Relaxed structures: C2/m Ni3Sn4(20-1) on Pnma ZrPtGe(001)

2 cells of Ni3Sn4(20-1) on 2 of ZrPtGe(001), with [010] along [010]; the film is strained by −1.6% and −2.9% in the plane and +1.9% along its normal. The learned potential PET-MAD placed the film on the substrate, for up to three pairs of terminations. DFT then relaxed up to 6 Å on each side of the interface, with the rest of the substrate held and the rest of the film rigid, and the same atoms of each slab alone.

The interface (12 Ge, 18 Ni, 12 Pt, 24 Sn and 12 Zr atoms), relaxed in r2SCAN+rVV10:
78
Lattice="3.9774 0 0 0 13.3531 0 0 0 38.4" pbc="T T F"
Ge 0.989 1.685 7.29
Pt 0.994 5.768 7.287
Ge 0.989 8.362 7.29
Pt 0.994 12.445 7.287
Zr 2.978 3.507 7.949
Zr 2.978 10.183 7.949
Zr 2.979 0.283 8.843
Zr 2.979 6.96 8.843
Ge 0.992 4.923 9.545
Ge 0.992 11.599 9.545
Pt 0.994 2.354 9.873
Pt 0.994 9.03 9.873
Pt 2.983 4.282 10.879
Pt 2.983 10.959 10.879
Ge 2.983 1.703 11.3
Ge 2.983 8.379 11.3
Zr 0.993 6.505 11.782
Zr 0.993 13.181 11.782
Zr 0.994 3.159 12.822
Zr 0.994 9.848 12.817
Ge 2.982 5.064 13.29
Ge 2.982 11.738 13.29
Pt 2.982 0.993 13.731
Pt 2.982 7.633 13.727
Pt 0.994 12.396 14.741
Pt 0.994 5.659 14.783
Ge 0.994 8.246 15.05
Ge 0.994 1.629 15.153
Zr 2.983 3.528 15.622
Zr 2.983 10.252 15.654
Zr 2.983 0.082 16.554
Zr 2.983 6.857 16.775
Ge 0.995 4.927 17.235
Pt 0.994 9.129 17.317
Ge 0.994 11.606 17.34
Pt 0.996 2.34 17.54
Ni 2.983 4.222 18.294
Sn 2.985 1.492 19.127
Ni 0.996 13.1 19.244
Sn 0.996 7.49 19.261
Ni 0.996 10.29 19.522
Ni 2.985 6.144 19.897
Sn 2.985 11.621 20.205
Sn 0.996 4.612 20.291
Ni 2.985 8.816 20.261
Ni 0.996 2.13 20.456
Sn 0.997 9.407 21.925
Sn 2.985 2.664 22
Sn 0.997 0.29 22.146
Sn 2.985 7.032 22.208
Sn 2.985 11.632 23.435
Sn 0.997 4.972 23.517
Ni 0.997 7.592 23.849
Ni 2.986 0.878 23.885
Ni 2.985 3.526 24.306
Ni 0.996 10.203 24.306
Ni 2.986 6.179 24.763
Ni 0.997 12.856 24.763
Sn 0.997 2.115 25.083
Sn 2.986 8.792 25.083
Sn 2.985 0.007 26.4
Sn 0.997 6.683 26.4
Sn 2.984 4.382 26.673
Sn 0.995 11.058 26.673
Sn 0.996 2.275 28.127
Sn 2.985 8.951 28.127
Ni 0.996 4.906 28.28
Ni 2.984 11.582 28.28
Ni 2.984 0.82 28.771
Ni 0.996 7.497 28.771
Ni 2.985 3.49 29.196
Ni 0.996 10.166 29.196
Sn 2.983 6.086 29.611
Sn 0.994 12.762 29.611
Sn 0.996 4.044 30.953
Sn 2.984 10.721 30.953
Sn 2.986 1.648 31.176
Sn 0.997 8.325 31.176

The strained slab of C2/m Ni3Sn4(20-1) alone (18 Ni and 24 Sn atoms), relaxed in r2SCAN+rVV10:
42
Lattice="3.9774 0 0 0 13.3531 0 0 0 25.6" pbc="T T F"
Sn 2.988 1.138 6.71
Sn 1 7.816 6.71
Ni 2.988 3.545 7.308
Sn 1 4.847 7.327
Ni 1 10.222 7.31
Sn 2.988 11.524 7.344
Ni 2.988 6.339 7.427
Ni 1 13.017 7.43
Ni 1 2.169 7.999
Ni 2.988 8.844 7.999
Sn 2.988 2.762 9.638
Sn 1 9.436 9.639
Sn 1 0.351 9.825
Sn 2.988 7.023 9.822
Sn 0.999 5.007 11.195
Sn 2.988 11.684 11.193
Ni 2.989 0.947 11.52
Ni 1 7.622 11.52
Ni 2.988 3.566 11.98
Ni 0.999 10.243 11.98
Ni 2.989 6.219 12.437
Ni 1 12.896 12.437
Sn 1 2.155 12.757
Sn 2.989 8.831 12.757
Sn 2.988 0.046 14.075
Sn 1 6.723 14.075
Sn 2.987 4.421 14.347
Sn 0.998 11.098 14.347
Sn 0.999 2.315 15.801
Sn 2.987 8.991 15.801
Ni 0.998 4.945 15.954
Ni 2.987 11.622 15.954
Ni 2.987 0.86 16.446
Ni 0.998 7.536 16.446
Ni 2.988 3.529 16.87
Ni 0.999 10.206 16.87
Sn 2.986 6.125 17.285
Sn 0.997 12.802 17.285
Sn 0.998 4.084 18.627
Sn 2.987 10.761 18.627
Sn 2.989 1.688 18.851
Sn 1 8.365 18.851

The interface (12 Ge, 18 Ni, 12 Pt, 24 Sn and 12 Zr atoms), relaxed in r2SCAN+rVV10:
78
Lattice="3.9774 0 0 0 13.3531 0 0 0 38.4" pbc="T T F"
Pt 2.984 0.665 7.23
Pt 2.984 7.341 7.23
Ge 0.994 1.848 7.836
Ge 0.994 8.525 7.836
Pt 0.995 5.584 8.033
Pt 0.995 12.261 8.033
Zr 2.984 3.595 8.617
Zr 2.984 10.271 8.617
Zr 2.981 0.109 9.77
Zr 2.981 6.786 9.77
Ge 0.995 4.817 10.34
Ge 0.995 11.493 10.34
Pt 0.998 2.219 10.475
Pt 0.998 8.895 10.475
Pt 2.985 4.268 11.672
Pt 2.985 10.945 11.672
Ge 2.985 1.726 12.059
Ge 2.985 8.402 12.059
Zr 0.976 6.491 12.564
Zr 1.015 13.167 12.564
Zr 0.981 3.084 13.607
Zr 1.012 9.761 13.608
Ge 2.928 4.994 14.066
Ge 3.041 11.67 14.066
Pt 3.005 0.958 14.492
Pt 2.964 7.634 14.493
Pt 0.919 5.674 15.408
Pt 1.074 12.35 15.407
Ge 1.022 1.573 16.002
Ge 0.971 8.249 16.002
Zr 2.944 3.493 16.409
Zr 3.027 10.169 16.41
Zr 3.171 0.064 17.395
Zr 2.798 6.742 17.402
Ge 0.868 4.831 17.83
Ge 1.127 11.508 17.831
Sn 1.902 2.199 19.017
Sn 0.116 8.873 19.011
Ni 0.23 6.357 19.568
Ni 1.783 13.034 19.569
Ni 0.037 3.707 19.801
Ni 1.978 10.384 19.796
Ni 3.868 1.15 20.35
Ni 2.125 7.827 20.346
Sn 2.157 5.182 20.608
Sn 3.833 11.858 20.609
Sn 1.918 0.624 22.009
Sn 0.098 7.301 22.008
Sn 3.955 2.906 22.233
Sn 2.039 9.582 22.23
Sn 1.998 5.026 23.588
Sn 0.019 11.702 23.589
Ni 1.991 2.414 23.916
Ni 0.026 9.09 23.915
Ni 0.014 6.462 24.364
Ni 2.003 13.139 24.364
Ni 0.015 3.809 24.82
Ni 2.003 10.486 24.82
Sn 0.015 1.197 25.141
Sn 2.003 7.873 25.141
Sn 2.003 3.305 26.458
Sn 0.015 9.982 26.458
Sn 0.013 5.607 26.731
Sn 2.002 12.283 26.731
Sn 0.014 1.037 28.184
Sn 2.002 7.714 28.184
Ni 2.002 5.083 28.337
Ni 0.013 11.759 28.337
Ni 2.002 2.492 28.829
Ni 0.013 9.168 28.829
Ni 0.014 6.499 29.254
Ni 2.002 13.176 29.254
Sn 0.012 3.903 29.669
Sn 2.001 10.58 29.669
Sn 2.002 5.944 31.011
Sn 0.013 12.621 31.011
Sn 2.004 1.664 31.234
Sn 0.015 8.34 31.234

The interface (12 Ge, 18 Ni, 12 Pt, 24 Sn and 12 Zr atoms), relaxed in r2SCAN+rVV10:
78
Lattice="3.9774 0 0 0 13.3531 0 0 0 38.4" pbc="T T F"
Ge 0.993 1.614 7.112
Ge 0.993 8.29 7.112
Zr 2.977 3.359 7.765
Zr 2.977 10.036 7.765
Zr 2.98 0.261 8.553
Zr 2.98 6.937 8.553
Ge 0.991 5.024 8.847
Ge 0.991 11.701 8.847
Pt 0.995 2.379 9.628
Pt 0.995 9.056 9.628
Pt 2.983 4.326 10.485
Pt 2.983 11.002 10.485
Ge 2.983 1.68 10.954
Ge 2.983 8.357 10.954
Zr 0.993 6.441 11.359
Zr 0.993 13.118 11.359
Zr 0.994 3.157 12.444
Zr 0.994 9.834 12.444
Ge 2.981 5.051 12.946
Ge 2.981 11.747 12.884
Pt 2.978 7.576 13.35
Pt 2.979 0.983 13.355
Pt 0.991 12.404 14.289
Pt 0.99 5.641 14.504
Ge 0.989 8.2 14.673
Ge 0.989 1.624 14.776
Zr 2.978 10.153 15.131
Zr 2.976 3.511 15.288
Zr 2.977 0.166 16.285
Zr 2.975 6.99 16.514
Ge 0.988 11.676 16.705
Pt 0.988 9.084 16.926
Ge 0.984 5.044 16.988
Pt 0.98 2.265 17.203
Pt 2.976 10.856 17.855
Pt 2.97 4.187 18.095
Sn 2.965 1.445 19.028
Sn 0.974 7.878 19.203
Ni 0.977 5.403 19.503
Ni 0.976 2.908 19.805
Ni 2.963 12.439 19.797
Ni 2.962 9.386 19.916
Sn 0.975 10.984 20.024
Ni 0.974 0.38 20.484
Ni 2.963 6.875 20.527
Sn 2.964 4.32 20.81
Sn 0.973 6.442 22.13
Sn 2.961 13.106 22.146
Sn 0.972 2.103 22.318
Sn 2.961 8.793 22.329
Sn 0.971 10.845 23.639
Sn 2.959 4.161 23.745
Ni 2.96 1.547 24.015
Ni 0.971 8.243 24.015
Ni 0.971 5.602 24.479
Ni 2.959 12.279 24.479
Ni 0.971 2.949 24.936
Ni 2.96 9.626 24.936
Sn 0.971 0.337 25.256
Sn 2.96 7.013 25.256
Sn 2.96 2.445 26.573
Sn 0.971 9.122 26.573
Sn 0.97 4.747 26.846
Sn 2.958 11.423 26.846
Sn 0.97 0.177 28.3
Sn 2.959 6.854 28.3
Ni 2.959 4.223 28.453
Ni 0.97 10.899 28.453
Ni 2.959 1.632 28.944
Ni 0.97 8.308 28.944
Ni 0.97 5.639 29.369
Ni 2.959 12.315 29.369
Sn 0.969 3.043 29.784
Sn 2.957 9.719 29.784
Sn 2.959 5.084 31.126
Sn 0.97 11.761 31.126
Sn 2.96 0.804 31.349
Sn 0.972 7.48 31.349
